Relaxed structures from a DFT study of Te on Si's site at the double Shockley stacking fault (6,2) on (0001) in SiC (P63mc); 4H polytype

They can include metastable forms, forms that only their symmetry keeps from distorting, and reference structures, such as a clean host or a free molecule. Many lattices were held, and may come from another functional. Learned potentials proposed many of the starting structures, and made any amorphous part.

A periodic cell with the fault and a point defect at one site (144 C, 143 Si and 1 Te atoms), relaxed in r2SCAN:
288
Lattice="9.2277 -5.3276 0 0 10.6552 0 -1.538 0.8879 30.1994" pbc="T T T"
Si 4.614 -2.664 0.005
Si 7.69 -2.664 0.006
Si 0.001 0 0.006
Si 3.076 0 0.006
Si 6.152 0 0.005
Si 1.538 2.663 0.006
Si 4.614 2.663 0.006
Si 7.69 2.664 0.005
Si 0 5.327 0.005
Si 3.076 5.327 0.005
Si 6.152 5.327 0.005
Si 1.538 7.991 0.006
C 4.614 -2.664 1.891
C 7.691 -2.665 1.892
C 0.001 -0.001 1.892
C 3.076 -0.001 1.892
C 6.152 -0.001 1.891
C 1.539 2.662 1.892
C 4.614 2.663 1.892
C 7.691 2.663 1.891
C 0.001 5.326 1.891
C 3.076 5.326 1.891
C 6.153 5.327 1.891
C 1.539 7.991 1.892
Si 7.691 -4.441 2.523
Si 3.077 -1.776 2.523
Si 6.152 -1.777 2.522
Si 1.539 0.887 2.525
Si 4.614 0.887 2.523
Si 7.69 0.887 2.521
Si 0.001 3.551 2.523
Si 3.076 3.551 2.523
Si 6.152 3.551 2.522
Si 1.539 6.215 2.522
Si 4.614 6.215 2.521
Si 0.001 8.879 2.523
C 7.69 -4.441 4.415
C 3.077 -1.776 4.416
C 6.152 -1.777 4.413
C 1.538 0.887 4.419
C 4.614 0.887 4.416
C 7.69 0.887 4.411
C 0.001 3.551 4.415
C 3.076 3.551 4.415
C 6.152 3.551 4.413
C 1.538 6.215 4.413
C 4.614 6.215 4.411
C 0 8.879 4.415
Si 7.69 -2.664 5.037
Si 0 -0.001 5.042
Si 3.076 -0.001 5.042
Si 6.153 -0.001 5.036
Si 1.538 2.663 5.042
Si 4.614 2.663 5.037
Si 7.689 2.662 5.036
Si -0.001 5.328 5.036
Si 3.077 5.328 5.036
Si 6.151 5.327 5.036
Si 1.538 7.99 5.037
Si 4.615 7.989 5.036
C 7.689 -2.664 6.922
C 3.077 -0.001 6.932
C 6.154 0 6.921
C 1.537 2.665 6.932
C 4.614 2.664 6.922
C 7.688 2.661 6.921
C -0.002 5.33 6.921
C 3.077 5.33 6.921
C 6.148 5.327 6.921
C 1.537 7.99 6.921
C 4.615 7.988 6.921
C -0.002 10.654 6.932
Si 4.622 -0.893 7.551
Si 7.691 -0.889 7.555
Si -0.005 1.778 7.56
Si 3.08 1.778 7.56
Si 6.15 1.774 7.555
Si 1.537 4.449 7.551
Si 4.611 4.439 7.555
Si 7.681 4.435 7.55
Si -0.001 7.105 7.555
Si 3.076 7.105 7.555
Si 6.153 7.102 7.555
Si 1.538 9.762 7.559
C 4.63 -0.898 9.435
C 7.695 -0.889 9.448
C 6.148 1.771 9.449
C 4.608 4.438 9.449
C 7.673 4.43 9.435
C 1.537 4.459 9.435
C -0.002 7.108 9.449
C 3.077 7.108 9.448
C 6.155 7.099 9.449
C -0.011 1.782 9.458
C 3.086 1.782 9.458
C 1.537 9.755 9.458
Si 7.686 -2.662 10.078
Si 3.09 -0.009 10.052
Si 6.16 -0.004 10.072
Si 1.537 2.681 10.052
Si 4.617 2.666 10.078
Si 7.682 2.658 10.072
Si -0.002 5.336 10.072
Si 3.077 5.336 10.072
Si 6.143 5.324 10.072
Si 1.538 7.986 10.078
Si 4.62 7.985 10.072
Si -0.016 10.646 10.051
C 7.698 -2.669 11.974
C 3.31 -0.139 11.954
C 6.19 -0.011 11.959
C 7.661 2.637 11.959
C 4.604 2.658 11.974
C 1.535 2.936 11.954
C 6.115 5.316 11.959
C -0.011 5.366 11.959
C 3.085 5.365 11.959
C 1.538 8.001 11.974
C 4.642 7.963 11.959
C -0.233 10.52 11.953
Te 1.539 0.888 12.288
Si 6.153 -1.778 12.597
Si 4.697 0.882 12.62
Si 7.69 0.888 12.59
Si 6.149 3.55 12.597
Si -0.038 3.627 12.62
Si 3.112 3.626 12.62
Si 1.537 6.217 12.597
Si 4.615 6.215 12.59
Si 7.607 6.211 12.62
Si -0.045 8.809 12.62
Si 3.122 8.808 12.62
C 6.151 -1.776 14.484
C 1.538 0.888 14.512
C 4.625 0.889 14.491
C 7.689 0.887 14.484
C -0.007 3.561 14.492
C 3.082 3.56 14.491
C 6.152 3.552 14.484
C 1.538 6.214 14.484
C 4.613 6.215 14.484
C 7.679 6.216 14.491
C -0.005 8.869 14.491
C 3.08 8.868 14.491
Si 6.146 -3.547 15.12
Si 4.616 -0.89 15.11
Si 7.682 -0.886 15.121
Si -0.019 1.787 15.112
Si 3.095 1.786 15.112
Si 6.157 1.78 15.121
Si 1.538 4.442 15.11
Si 4.62 4.442 15.121
Si 7.688 4.438 15.11
Si 0.001 7.096 15.12
Si 3.074 7.095 15.121
Si 1.538 9.745 15.112
C 6.15 -3.551 17.003
C 4.614 -0.889 16.999
C 7.688 -0.887 17.003
C -0.001 1.776 16.996
C 3.078 1.776 16.996
C 6.155 1.776 17.003
C 1.538 4.439 16.999
C 4.616 4.441 17.003
C 7.69 4.439 16.999
C 0 7.1 17.003
C 3.077 7.1 17.003
C 1.538 9.765 16.996
Si 7.689 -2.664 17.626
Si 0.001 0 17.624
Si 3.075 0 17.624
Si 6.151 0 17.629
Si 1.538 2.662 17.624
Si 4.616 2.664 17.626
Si 7.691 2.663 17.629
Si 0 5.326 17.629
Si 3.077 5.326 17.629
Si 6.153 5.328 17.629
Si 1.538 7.989 17.626
Si 4.613 7.991 17.629
C 4.614 -2.664 19.514
C 7.69 -2.664 19.513
C 0 0 19.511
C 3.076 0 19.511
C 6.151 0 19.514
C 1.538 2.663 19.511
C 4.614 2.663 19.513
C 7.69 2.664 19.514
C 0 5.326 19.514
C 3.076 5.326 19.514
C 6.152 5.327 19.514
C 1.538 7.991 19.513
Si 7.69 -4.44 20.139
Si 3.076 -1.776 20.139
Si 6.151 -1.776 20.14
Si 1.538 0.887 20.136
Si 4.613 0.887 20.139
Si 7.69 0.887 20.139
Si 0 3.551 20.139
Si 3.075 3.551 20.139
Si 6.152 3.552 20.139
Si 1.538 6.215 20.14
Si 4.614 6.215 20.139
Si 0 8.879 20.139
C 7.689 -4.44 22.025
C 3.075 -1.776 22.025
C 6.151 -1.776 22.025
C 1.537 0.888 22.023
C 4.613 0.888 22.025
C 7.689 0.888 22.025
C -0.001 3.551 22.025
C 3.075 3.551 22.025
C 6.151 3.552 22.025
C 1.537 6.216 22.025
C 4.613 6.216 22.025
C 0 8.88 22.025
Si 6.151 -3.552 22.656
Si 1.537 -0.888 22.655
Si 4.613 -0.888 22.655
Si 7.689 -0.888 22.656
Si 0 1.776 22.655
Si 3.075 1.776 22.655
Si 6.151 1.776 22.656
Si 1.537 4.44 22.655
Si 4.613 4.44 22.656
Si 7.689 4.44 22.655
Si -0.001 7.104 22.656
Si 3.075 7.104 22.656
C 6.151 -3.552 24.548
C 1.537 -0.888 24.548
C 4.613 -0.888 24.548
C 7.689 -0.888 24.548
C -0.001 1.776 24.548
C 3.075 1.776 24.548
C 6.151 1.776 24.548
C 1.537 4.44 24.548
C 4.613 4.44 24.548
C 7.689 4.44 24.548
C -0.001 7.104 24.548
C 3.075 7.104 24.548
Si 7.689 -4.44 25.172
Si 3.075 -1.776 25.172
Si 6.151 -1.776 25.172
Si 1.537 0.888 25.172
Si 4.613 0.888 25.172
Si 7.689 0.888 25.172
Si -0.001 3.552 25.172
Si 3.075 3.552 25.172
Si 6.151 3.552 25.172
Si 1.537 6.216 25.172
Si 4.613 6.216 25.172
Si -0.001 8.88 25.172
C 7.69 -4.44 27.058
C 3.076 -1.776 27.058
C 6.152 -1.776 27.058
C 1.538 0.888 27.058
C 4.613 0.888 27.058
C 7.689 0.888 27.058
C 0 3.552 27.058
C 3.076 3.552 27.058
C 6.152 3.552 27.058
C 1.538 6.215 27.058
C 4.614 6.216 27.058
C 0 8.879 27.058
Si 4.614 -2.664 27.689
Si 7.69 -2.664 27.689
Si 0 0 27.689
Si 3.075 0 27.689
Si 6.151 0 27.689
Si 1.538 2.664 27.689
Si 4.614 2.664 27.689
Si 7.69 2.664 27.689
Si 0 5.327 27.689
Si 3.076 5.327 27.689
Si 6.152 5.328 27.689
Si 1.538 7.991 27.689
C 4.614 -2.664 29.581
C 7.69 -2.664 29.581
C 0 0 29.581
C 3.076 0 29.581
C 6.152 -0.001 29.581
C 1.538 2.663 29.581
C 4.614 2.664 29.581
C 7.69 2.663 29.581
C 0 5.327 29.581
C 3.076 5.327 29.581
C 6.152 5.327 29.581
C 1.538 7.991 29.581

A periodic cell with the fault and a point defect at one site (144 C, 143 Si and 1 Te atoms), relaxed in r2SCAN:
288
Lattice="9.2277 -5.3276 0 0 10.6552 0 -1.538 0.8879 30.1994" pbc="T T T"
Si 7.69 -2.666 0.003
Si 3.076 -0.002 0.003
Si 6.152 -0.002 0.003
Si 1.538 2.662 0.003
Si 4.614 2.662 0.003
Si 7.69 2.662 0.003
Si 0.001 5.326 0.003
Si 3.076 5.325 0.003
Si 6.152 5.326 0.003
Si 1.538 7.989 0.003
Si 4.614 7.99 0.003
Si 0 10.653 0.004
C 7.691 -2.668 1.888
C 3.077 -0.005 1.889
C 6.153 -0.005 1.888
C 1.539 2.659 1.889
C 4.615 2.659 1.888
C 7.691 2.659 1.888
C 0.002 5.323 1.888
C 3.076 5.323 1.888
C 6.153 5.323 1.888
C 1.539 7.987 1.889
C 4.615 7.987 1.888
C 0.001 10.651 1.889
Si 6.153 -1.781 2.517
Si 1.539 0.883 2.518
Si 4.615 0.883 2.518
Si 7.692 0.882 2.516
Si 0.001 3.547 2.518
Si 3.077 3.547 2.518
Si 6.153 3.547 2.517
Si 1.539 6.211 2.518
Si 4.614 6.21 2.516
Si 7.691 6.211 2.518
Si 0.001 8.874 2.518
Si 3.077 8.874 2.518
C 6.152 -1.783 4.408
C 1.539 0.881 4.41
C 4.615 0.881 4.409
C 7.692 0.879 4.405
C 0.001 3.545 4.409
C 3.077 3.545 4.409
C 6.153 3.544 4.407
C 1.539 6.208 4.41
C 4.613 6.207 4.405
C 7.69 6.209 4.409
C 0.001 8.872 4.41
C 3.077 8.872 4.409
Si 7.69 -2.671 5.031
Si 3.078 -0.008 5.031
Si 6.155 -0.007 5.028
Si 1.539 2.658 5.03
Si 4.616 2.657 5.031
Si 7.69 2.653 5.027
Si 0.001 5.32 5.033
Si 3.076 5.32 5.033
Si 6.15 5.32 5.028
Si 1.539 7.984 5.033
Si 4.615 7.98 5.027
Si 0 10.648 5.031
C 7.688 -2.672 6.916
C 3.08 -0.01 6.918
C 6.157 -0.01 6.911
C 7.689 2.647 6.909
C 1.538 2.656 6.914
C 4.615 2.656 6.917
C 0.001 5.319 6.919
C 3.075 5.319 6.919
C 6.147 5.318 6.911
C 1.538 7.982 6.92
C 4.615 7.975 6.909
C -0.004 10.645 6.918
Si 4.627 -0.908 7.531
Si -0.001 1.771 7.54
Si 3.077 1.771 7.54
Si 6.151 1.764 7.548
Si 7.677 4.42 7.531
Si 6.153 7.091 7.548
Si 1.538 9.757 7.544
Si 7.693 -0.897 7.551
Si 1.538 4.431 7.551
Si 4.612 4.431 7.551
Si -0.001 7.094 7.55
Si 3.077 7.094 7.55
C 4.64 -0.919 9.41
C 7.696 -0.899 9.443
C -0.003 1.771 9.433
C 3.079 1.771 9.433
C 6.149 1.76 9.442
C 1.538 4.427 9.446
C 4.608 4.429 9.444
C 7.664 4.409 9.41
C -0.001 7.093 9.444
C 3.078 7.093 9.444
C 6.155 7.088 9.442
C 1.538 9.764 9.445
Si 3.121 -0.013 9.993
Si -0.044 10.643 9.993
Si 7.688 -2.674 10.071
Si 6.16 -0.014 10.069
Si 1.538 2.649 10.059
Si 7.685 2.646 10.07
Si 4.616 2.654 10.071
Si 0.003 5.318 10.075
Si 3.073 5.318 10.075
Si 6.145 5.314 10.069
Si 1.538 7.979 10.068
Si 4.62 7.973 10.07
C 3.308 -0.062 11.836
C -0.231 10.593 11.836
C 1.538 7.986 11.948
C 7.685 -2.664 11.96
C 6.19 -0.014 11.96
C 7.68 2.64 11.961
C 1.538 2.684 11.957
C 4.619 2.664 11.96
C 0.009 5.32 11.964
C 3.067 5.32 11.964
C 6.114 5.313 11.961
C 4.625 7.968 11.961
Si 6.153 -1.779 12.596
Si 4.696 0.906 12.583
Si 7.705 0.875 12.596
Si 6.152 3.549 12.596
Si -0.015 3.552 12.605
Si 3.09 3.552 12.605
Si 1.539 6.211 12.59
Si 4.599 6.203 12.596
Si 7.608 6.233 12.583
Si -0.009 8.851 12.597
Si 3.085 8.851 12.597
Te 1.539 0.593 12.703
C 7.693 -4.427 14.48
C 3.089 -1.762 14.488
C 6.153 -1.766 14.482
C 4.611 0.9 14.48
C 7.691 0.897 14.483
C -0.006 3.57 14.49
C 3.082 3.57 14.49
C 6.152 3.561 14.483
C 1.538 6.229 14.482
C 4.613 6.224 14.483
C -0.012 8.893 14.488
C 1.538 0.98 14.75
Si 6.144 -3.538 15.116
Si 4.619 -0.881 15.119
Si 7.684 -0.872 15.114
Si 6.159 1.79 15.116
Si 7.685 4.447 15.119
Si 1.538 4.45 15.117
Si 4.621 4.455 15.114
Si -0.004 7.115 15.118
Si 3.081 7.115 15.118
Si 1.538 9.757 15.13
Si -0.041 1.833 15.181
Si 3.117 1.833 15.181
C 6.147 -3.541 17.003
C 1.538 -0.888 17.023
C 4.614 -0.877 17.004
C 7.686 -0.879 17.004
C -0.023 1.792 17.046
C 3.099 1.792 17.046
C 6.156 1.787 17.003
C 1.538 4.446 17.003
C 4.617 4.449 17.005
C 7.689 4.451 17.004
C 0.003 7.111 17.004
C 3.073 7.111 17.004
Si 4.609 -2.654 17.628
Si -0.005 0.007 17.643
Si 3.08 0.007 17.642
Si 6.149 0.012 17.633
Si 1.538 2.673 17.639
Si 7.693 2.674 17.628
Si 0 5.336 17.631
Si 3.075 5.335 17.631
Si 6.153 5.339 17.632
Si 1.538 7.995 17.641
Si 7.674 -2.65 17.652
Si 4.629 2.678 17.653
C 4.611 -2.655 19.517
C 7.681 -2.651 19.532
C -0.002 0.007 19.526
C 3.076 0.007 19.526
C 6.15 0.009 19.519
C 1.537 2.673 19.525
C 4.621 2.677 19.532
C 7.691 2.672 19.517
C -0.001 5.334 19.518
C 3.076 5.334 19.518
C 6.152 5.337 19.519
C 1.537 7.995 19.525
Si 7.688 -4.431 20.147
Si 3.074 -1.77 20.147
Si 6.146 -1.765 20.15
Si 1.537 0.895 20.147
Si 4.614 0.897 20.147
Si 7.689 0.896 20.143
Si -0.003 3.56 20.148
Si 3.077 3.561 20.148
Si 6.156 3.563 20.15
Si 1.537 6.221 20.145
Si 4.613 6.223 20.143
Si 0 8.886 20.147
C 7.688 -4.433 22.033
C 3.074 -1.77 22.032
C 6.147 -1.768 22.034
C 1.536 0.895 22.033
C 4.613 0.895 22.033
C 7.688 0.895 22.03
C -0.002 3.559 22.033
C 3.075 3.559 22.033
C 6.153 3.56 22.034
C 1.536 6.22 22.031
C 4.612 6.222 22.03
C -0.002 8.885 22.032
Si 6.149 -3.545 22.661
Si 1.536 -0.882 22.661
Si 4.611 -0.881 22.663
Si 7.687 -0.882 22.66
Si -0.002 1.782 22.661
Si 3.075 1.782 22.661
Si 6.151 1.782 22.661
Si 1.536 4.445 22.662
Si 4.613 4.446 22.66
Si 7.69 4.446 22.663
Si -0.001 7.109 22.66
Si 3.074 7.109 22.66
C 6.15 -3.548 24.552
C 1.537 -0.884 24.552
C 4.612 -0.884 24.554
C 7.688 -0.884 24.552
C -0.001 1.78 24.552
C 3.075 1.78 24.552
C 6.151 1.78 24.552
C 1.537 4.443 24.553
C 4.613 4.444 24.552
C 7.689 4.444 24.554
C -0.001 7.107 24.552
C 3.075 7.107 24.552
Si 7.689 -4.436 25.175
Si 3.075 -1.773 25.175
Si 6.15 -1.772 25.174
Si 1.537 0.891 25.174
Si 4.613 0.892 25.175
Si 7.689 0.891 25.174
Si -0.001 3.555 25.174
Si 3.075 3.555 25.174
Si 6.151 3.555 25.174
Si 1.537 6.219 25.174
Si 4.613 6.219 25.174
Si -0.001 8.883 25.175
C 7.689 -4.438 27.06
C 3.075 -1.775 27.06
C 6.151 -1.775 27.06
C 1.537 0.889 27.06
C 4.613 0.889 27.06
C 7.689 0.889 27.06
C -0.001 3.553 27.06
C 3.075 3.553 27.06
C 6.151 3.553 27.06
C 1.537 6.217 27.06
C 4.613 6.217 27.06
C 0 8.88 27.06
Si 4.613 -2.663 27.689
Si 7.689 -2.663 27.69
Si 0 0.001 27.689
Si 3.075 0.001 27.689
Si 6.151 0.001 27.689
Si 1.537 2.665 27.689
Si 4.613 2.665 27.689
Si 7.689 2.665 27.689
Si 0 5.328 27.689
Si 3.075 5.328 27.689
Si 6.151 5.329 27.689
Si 1.537 7.992 27.689
C 7.69 -2.665 29.581
C 3.076 -0.002 29.58
C 6.152 -0.002 29.58
C 1.538 2.662 29.581
C 4.614 2.662 29.581
C 7.69 2.662 29.58
C 0 5.326 29.58
C 3.076 5.326 29.58
C 6.152 5.326 29.58
C 1.538 7.99 29.581
C 4.614 7.99 29.581
C 0 10.654 29.581

A periodic cell with the fault and a point defect at one site (144 C, 143 Si and 1 Te atoms), relaxed in r2SCAN:
288
Lattice="9.2277 -5.3276 0 0 10.6552 0 -1.538 0.8879 30.1994" pbc="T T T"
Si 9.226 -5.328 0.001
Si 4.612 -2.664 0.001
Si 7.689 -2.664 0.001
Si 3.075 0 0.001
Si 6.15 0 0.001
Si 9.226 0 0.001
Si 1.537 2.664 0.001
Si 4.613 2.664 0.001
Si 7.689 2.664 0.001
Si 3.074 5.327 0.001
Si 6.151 5.327 0.001
Si 1.537 7.991 0.001
C 4.615 -2.663 1.889
C 7.691 -2.663 1.889
C 0.001 0.001 1.89
C 3.077 0.001 1.89
C 6.153 0 1.889
C 1.539 2.664 1.89
C 4.615 2.664 1.889
C 7.691 2.665 1.889
C 0.001 5.328 1.889
C 3.077 5.328 1.889
C 6.153 5.328 1.889
C 1.539 7.992 1.89
Si 7.691 -4.439 2.517
Si 3.077 -1.775 2.517
Si 6.153 -1.775 2.517
Si 1.539 0.889 2.517
Si 4.615 0.889 2.517
Si 7.691 0.889 2.515
Si 0.001 3.552 2.517
Si 3.077 3.553 2.517
Si 6.153 3.552 2.516
Si 1.539 6.216 2.516
Si 4.615 6.216 2.515
Si 0.001 8.88 2.517
C 7.693 -4.438 4.412
C 3.079 -1.775 4.412
C 6.155 -1.774 4.411
C 1.541 0.89 4.413
C 4.617 0.89 4.412
C 7.693 0.89 4.408
C 0.003 3.554 4.411
C 3.079 3.554 4.411
C 6.155 3.554 4.411
C 1.541 6.218 4.411
C 4.617 6.217 4.408
C 0.003 8.881 4.412
Si 4.618 -2.663 5.03
Si 7.693 -2.661 5.031
Si 0.002 0.002 5.031
Si 3.08 0.001 5.03
Si 6.157 0.002 5.03
Si 1.541 2.667 5.03
Si 4.618 2.666 5.031
Si 7.693 2.665 5.03
Si 0.002 5.331 5.03
Si 3.08 5.331 5.03
Si 6.154 5.33 5.03
Si 1.541 7.993 5.032
C 4.62 -2.663 6.917
C 7.694 -2.66 6.921
C 0.002 0.002 6.922
C 3.082 0.002 6.921
C 6.159 0.004 6.917
C 1.542 2.67 6.921
C 4.619 2.668 6.92
C 7.693 2.665 6.918
C 0.003 5.334 6.917
C 3.082 5.334 6.917
C 6.153 5.331 6.918
C 1.542 7.994 6.921
Si 1.542 -0.887 7.544
Si 4.627 -0.889 7.54
Si 0.003 1.781 7.544
Si 3.084 1.781 7.542
Si 7.686 4.439 7.542
Si 1.543 4.454 7.54
Si 6.157 -3.55 7.552
Si 7.696 -0.884 7.551
Si 6.156 1.778 7.551
Si 4.617 4.444 7.551
Si 0.003 7.109 7.552
Si 3.082 7.109 7.551
C 6.161 -3.55 9.445
C 1.545 -0.883 9.447
C 4.638 -0.892 9.43
C 7.701 -0.884 9.445
C 0.007 1.781 9.447
C 3.085 1.782 9.443
C 6.157 1.777 9.445
C 4.617 4.445 9.445
C 7.681 4.435 9.435
C 1.545 4.463 9.431
C 0.005 7.112 9.446
C 3.085 7.112 9.445
Si 3.107 -0.007 10.009
Si 1.546 2.695 10.009
Si -0.017 10.646 10.014
Si 4.625 -2.664 10.073
Si 7.692 -2.656 10.075
Si 6.167 0.003 10.073
Si 4.627 2.672 10.074
Si 7.692 2.662 10.075
Si 0.005 5.339 10.073
Si 3.086 5.34 10.074
Si 6.15 5.331 10.075
Si 1.545 7.991 10.075
C 3.219 -0.067 11.903
C 1.551 2.821 11.904
C -0.132 10.579 11.915
C 4.635 -2.668 11.958
C 7.699 -2.662 11.961
C 6.177 -0.004 11.959
C 4.621 2.668 11.96
C 7.681 2.654 11.96
C 0.006 5.349 11.958
C 6.138 5.325 11.96
C 3.085 5.352 11.959
C 1.544 7.999 11.961
Si 6.159 -1.773 12.604
Te 1.545 0.892 12.609
Si 4.686 0.908 12.609
Si 7.696 0.89 12.602
Si -0.039 3.604 12.609
Si 3.13 3.605 12.609
Si 6.158 3.556 12.603
Si 1.544 6.22 12.604
Si 4.618 6.221 12.602
Si 7.626 6.234 12.613
Si -0.016 8.816 12.613
Si 3.101 8.821 12.608
C 3.077 -1.774 14.483
C 6.152 -1.774 14.482
C 4.616 0.888 14.482
C 7.691 0.888 14.482
C 0.002 3.553 14.483
C 3.076 3.554 14.483
C 6.152 3.553 14.482
C 1.539 6.216 14.482
C 4.614 6.218 14.482
C 7.687 6.215 14.486
C -0.002 8.878 14.486
C 1.533 0.885 14.654
Si 4.618 -0.889 15.121
Si 7.682 -0.883 15.121
Si 6.159 1.779 15.12
Si 1.538 4.445 15.121
Si 4.619 4.446 15.121
Si 7.684 4.437 15.123
Si -0.003 7.093 15.122
Si 3.076 7.095 15.121
Si 6.141 7.108 15.121
Si -0.052 1.803 15.163
Si 3.122 1.803 15.16
Si 1.535 9.71 15.163
C 4.608 -0.89 17
C 7.683 -0.89 17.001
C -0.013 1.778 17.023
C 3.076 1.776 17.02
C 6.147 1.775 17
C 1.533 4.437 17
C 4.61 4.437 17.001
C 7.685 4.438 17.001
C -0.005 7.099 17.002
C 3.07 7.1 17.001
C 6.145 7.103 17.002
C 1.533 9.756 17.023
Si 7.674 -2.66 17.642
Si 3.075 -0.007 17.638
Si 6.145 -0.001 17.629
Si 1.531 2.667 17.638
Si 4.617 2.666 17.64
Si 7.685 2.661 17.63
Si -0.007 5.323 17.63
Si 3.071 5.324 17.629
Si 6.146 5.326 17.63
Si 1.532 7.978 17.642
Si 4.606 7.989 17.63
Si -0.011 10.65 17.638
C 7.678 -2.666 19.521
C 3.068 -0.004 19.519
C 6.143 -0.003 19.515
C 1.53 2.661 19.519
C 4.608 2.662 19.52
C 7.682 2.66 19.515
C -0.008 5.323 19.515
C 3.068 5.323 19.514
C 6.144 5.325 19.515
C 1.53 7.984 19.521
C 4.605 7.988 19.515
C -0.009 10.651 19.519
Si 6.141 -1.778 20.142
Si 1.53 0.884 20.141
Si 4.606 0.885 20.141
Si 7.682 0.884 20.139
Si -0.01 3.549 20.141
Si 3.068 3.549 20.141
Si 6.146 3.549 20.141
Si 1.529 6.209 20.142
Si 4.605 6.212 20.139
Si 7.68 6.213 20.142
Si -0.009 8.874 20.142
Si 3.067 8.874 20.141
C 6.141 -1.778 22.028
C 1.529 0.885 22.028
C 4.605 0.885 22.028
C 7.681 0.885 22.027
C -0.01 3.549 22.028
C 3.067 3.549 22.028
C 6.144 3.549 22.028
C 1.529 6.211 22.028
C 4.604 6.212 22.027
C 7.68 6.212 22.028
C -0.009 8.876 22.028
C 3.067 8.876 22.028
Si 4.604 -0.891 22.656
Si 7.68 -0.891 22.655
Si -0.009 1.773 22.655
Si 3.067 1.773 22.655
Si 6.143 1.773 22.655
Si 1.529 4.436 22.656
Si 4.605 4.437 22.655
Si 7.681 4.437 22.655
Si -0.009 7.1 22.655
Si 3.067 7.1 22.655
Si 6.142 7.101 22.655
Si 1.529 9.764 22.655
C 4.606 -0.89 24.55
C 7.682 -0.89 24.549
C -0.007 1.773 24.549
C 3.069 1.774 24.549
C 6.144 1.774 24.549
C 1.531 4.437 24.55
C 4.607 4.437 24.549
C 7.683 4.437 24.55
C -0.007 7.101 24.549
C 3.068 7.101 24.549
C 6.144 7.101 24.549
C 1.53 9.765 24.549
Si 6.145 -1.778 25.17
Si 1.531 0.886 25.169
Si 4.607 0.886 25.17
Si 7.683 0.886 25.169
Si -0.007 3.549 25.169
Si 3.069 3.55 25.17
Si 6.145 3.55 25.17
Si 1.531 6.213 25.17
Si 4.607 6.213 25.169
Si 7.683 6.213 25.169
Si -0.007 8.877 25.17
Si 3.069 8.877 25.17
C 6.147 -1.777 27.058
C 1.534 0.887 27.058
C 4.609 0.887 27.058
C 7.685 0.887 27.058
C -0.004 3.551 27.058
C 3.072 3.551 27.058
C 6.147 3.551 27.058
C 1.533 6.215 27.058
C 4.609 6.214 27.058
C 7.685 6.215 27.058
C -0.004 8.878 27.058
C 3.071 8.878 27.058
Si 7.686 -2.665 27.686
Si 3.072 -0.001 27.686
Si 6.148 -0.001 27.686
Si 1.534 2.663 27.686
Si 4.61 2.663 27.686
Si 7.686 2.663 27.686
Si -0.004 5.327 27.686
Si 3.072 5.327 27.686
Si 6.148 5.327 27.686
Si 1.534 7.991 27.686
Si 4.61 7.99 27.686
Si -0.004 10.654 27.686
C 7.688 -2.664 29.58
C 3.074 0 29.58
C 6.15 0 29.58
C 1.536 2.664 29.58
C 4.612 2.664 29.58
C 7.688 2.663 29.58
C -0.002 5.327 29.58
C 3.074 5.327 29.58
C 6.15 5.327 29.58
C 1.536 7.991 29.58
C 4.612 7.991 29.58
C -0.002 10.655 29.58
